Monoclinic Y3AsOS2 from first principles

This crystal was built from La3NOS2 (C2/m; itself a constructed crystal) by replacing N by As, then replacing La by Y.

Method
The geometry is from r2SCAN (VASP, 520 eV cutoff) under symmetry constraints. Single-point runs followed with the hybrid HSE06 (VASP). Values from PBEsol (VASP) and the machine-learned potential MACE-MPA-0 follow a separate relaxation.

Computing times, on virtual CPUs of a shared Intel Xeon server
Method | k-points | One run
r2SCAN (VASP) | 7×7×4 | not given
r2SCAN (GPAW) | 7×7×4 | 56 min on 8 CPUs
PBEsol (VASP) | 7×7×4 | not given
MS1 (VASP) | 7×7×4 | not given
HSE06 (VASP) | 4×4×2 | not given
MACE-MPA-0 | n/a | under 1 s on 1 CPU
One run is the wall time to compute the 14-atom cell from scratch, at fixed geometry with those k-points, plus any analysis of its bands, orbitals and charges, which differs between methods.

The formation energy's elemental references include the S8 molecule.

Structure
The crystal is monoclinic (C2/m). Its primitive cell in POSCAR format:
Y3AsOS2
1.0
0 -3.912 0
-9.5666 1.956 0.167
1.9435 0 -8.1093
As O S Y
2 2 4 6
Direct
0.9217 0.8434 0.3083
0.0783 0.1566 0.6917
0.5402 0.0805 0.167
0.4598 0.9195 0.833
0.8175 0.6349 0.8899
0.1825 0.3651 0.1101
0.6755 0.351 0.4772
0.3245 0.649 0.5228
0.9286 0.8572 0.6711
0.0714 0.1428 0.3289
0.7721 0.5441 0.2876
0.2279 0.4559 0.7124
0.5799 0.1599 0.933
0.4201 0.8401 0.067

Properties
Property | r2SCAN | HSE06 | PBEsol | MACE-MPA-0
Band gap (eV) | 0.02 | 0.33 | 0.00 | n/a
Formation energy (eV/atom) | −2.476 | n/a | −2.232 | −2.189
Volume per atom (Å³) | 21.59 | n/a | 20.77 | 22.13
Bulk modulus (GPa) | n/a | n/a | n/a | 66

The r2SCAN gap is so narrow that the bands may be crossed or inverted.

Stability
At 0 K, MACE-MPA-0 finds no imaginary vibration in a supercell of 28 atoms.